Relaxed structures: I41/amd Sn(100) on Pm-3m NbIr3(100)

5 cells of Sn(100) on 6 of NbIr3(100), with [01-2] along [012]; the film is strained by +1.3% and −3.7% in the plane and +1.6% along its normal. The learned potential PET-MAD placed the film on the substrate, for up to three pairs of terminations. DFT then relaxed up to 6 Å on each side of the interface, with the rest of the substrate held and the rest of the film rigid, and the same atoms of each slab alone.

The strained slab of I41/amd Sn(100) alone (Sn40), relaxed in r2SCAN+rVV10:
40
Lattice="3.8878 7.7755 0 -7.7755 7.7755 0 0 0 22.4" pbc="T T F"
Sn 0.011 3.989 6.697
Sn -3.089 4.58 6.699
Sn 2.354 6.135 6.699
Sn -0.766 7.099 6.697
Sn -3.866 7.69 6.699
Sn -6.987 8.654 6.697
Sn 1.577 9.245 6.699
Sn -1.544 10.21 6.697
Sn -4.644 10.8 6.699
Sn -2.322 13.32 6.697
Sn 0.013 3.861 9.672
Sn -3.093 4.715 9.673
Sn 2.35 6.27 9.673
Sn -0.765 6.971 9.672
Sn -3.87 7.825 9.673
Sn -6.985 8.526 9.672
Sn 1.572 9.38 9.673
Sn -1.542 10.081 9.672
Sn -4.648 10.935 9.673
Sn -2.32 13.191 9.672
Sn 0.036 3.717 12.683
Sn -3.125 4.869 12.682
Sn 2.318 6.424 12.682
Sn -0.741 6.827 12.683
Sn -3.903 7.979 12.682
Sn -6.962 8.382 12.683
Sn 1.54 9.534 12.682
Sn -1.519 9.937 12.683
Sn -4.68 11.09 12.682
Sn -2.296 13.048 12.683
Sn -0.004 4.056 15.649
Sn -3.077 4.539 15.649
Sn 2.366 6.094 15.649
Sn -0.782 7.166 15.649
Sn -3.854 7.649 15.649
Sn -7.002 8.721 15.649
Sn 1.588 9.204 15.649
Sn -1.56 10.277 15.649
Sn -4.632 10.759 15.649
Sn -2.337 13.387 15.649

The interface (Ir54Nb18Sn40), relaxed in r2SCAN+rVV10:
112
Lattice="3.8878 7.7755 0 -7.7755 7.7755 0 0 0 34.56" pbc="T T F"
Ir 0.003 1.945 6.869
Ir -1.94 3.885 6.869
Ir -3.885 5.832 6.869
Ir 0.003 5.832 6.869
Ir -5.828 7.773 6.869
Ir -1.94 7.773 6.869
Ir 1.948 7.773 6.869
Ir -3.885 9.72 6.869
Ir 0.003 9.72 6.869
Ir -5.828 11.661 6.869
Ir -1.94 11.661 6.869
Ir -3.885 13.608 6.869
Nb -3.886 3.889 8.632
Nb 0.002 3.889 8.632
Nb -7.774 7.777 8.632
Nb -3.886 7.777 8.632
Nb 0.002 7.777 8.632
Nb -3.886 11.665 8.632
Ir -1.944 5.83 8.692
Ir 1.943 5.83 8.692
Ir -5.832 9.717 8.692
Ir -1.944 9.717 8.692
Ir 1.943 9.718 8.692
Ir -1.944 13.605 8.692
Ir 0 1.942 10.67
Ir -1.945 3.887 10.67
Ir 1.943 3.887 10.67
Ir -3.888 5.83 10.67
Ir 0 5.83 10.67
Ir -5.833 7.775 10.67
Ir -1.945 7.775 10.67
Ir 1.943 7.775 10.67
Ir -3.888 9.718 10.67
Ir 0 9.718 10.67
Ir -1.945 11.663 10.67
Ir -3.888 13.606 10.67
Nb 0 3.887 12.544
Nb -3.888 7.775 12.545
Nb -0.002 7.779 12.547
Nb -3.889 11.667 12.545
Nb 0 11.658 12.544
Nb -3.887 15.547 12.546
Ir -1.945 5.833 12.603
Ir 1.942 5.836 12.605
Ir -5.831 9.717 12.603
Ir -1.943 9.72 12.607
Ir 1.944 9.714 12.605
Ir -1.946 13.605 12.607
Ir -0.005 1.942 14.577
Ir -1.96 3.887 14.556
Ir -3.898 5.845 14.577
Ir 0.004 5.833 14.579
Ir -5.835 7.773 14.583
Ir -1.943 7.778 14.584
Ir 1.944 7.775 14.611
Ir -3.879 9.706 14.578
Ir 0.004 9.71 14.574
Ir -5.817 11.664 14.556
Ir -1.945 11.662 14.596
Ir -3.894 13.616 14.574
Nb -0.005 0.025 16.426
Nb -3.897 3.904 16.399
Nb -0.002 3.887 16.361
Nb -3.891 7.775 16.43
Nb 0.005 7.751 16.425
Nb -3.88 11.648 16.401
Ir -1.955 1.965 16.51
Ir -1.952 5.818 16.457
Ir 1.954 5.811 16.514
Ir -5.826 9.734 16.456
Ir -1.929 9.705 16.504
Ir -1.961 13.62 16.499
Sn 1.624 3.671 18.633
Sn -1.616 4.126 18.641
Sn -0.068 9.849 18.611
Sn -3.807 13.49 18.611
Sn -2.034 7.408 18.678
Sn -5.73 8.165 18.686
Sn -4.415 5.409 18.774
Sn -3.349 10.167 18.786
Sn -0.929 1.097 18.92
Sn 0.963 6.722 18.922
Sn 0.038 9.566 21.64
Sn -3.922 13.8 21.641
Sn 1.653 3.367 21.671
Sn -1.651 4.447 21.676
Sn -4.676 4.917 21.739
Sn -2.326 7.579 21.715
Sn -5.444 8.01 21.722
Sn -3.095 10.674 21.744
Sn -0.762 1.463 21.804
Sn 0.765 6.348 21.802
Sn -0.746 0.992 24.781
Sn 1.535 3.7 24.78
Sn -1.524 4.103 24.781
Sn -4.685 5.255 24.78
Sn 0.758 6.81 24.78
Sn -2.301 7.213 24.781
Sn -5.463 8.365 24.78
Sn -0.02 9.92 24.78
Sn -3.079 10.323 24.781
Sn -3.856 13.433 24.781
Sn -0.787 1.331 27.748
Sn 1.584 3.37 27.747
Sn -1.564 4.442 27.748
Sn -4.637 4.925 27.747
Sn 0.806 6.48 27.747
Sn -2.342 7.552 27.748
Sn -5.414 8.035 27.747
Sn 0.029 9.59 27.747
Sn -3.119 10.662 27.748
Sn -3.897 13.772 27.748
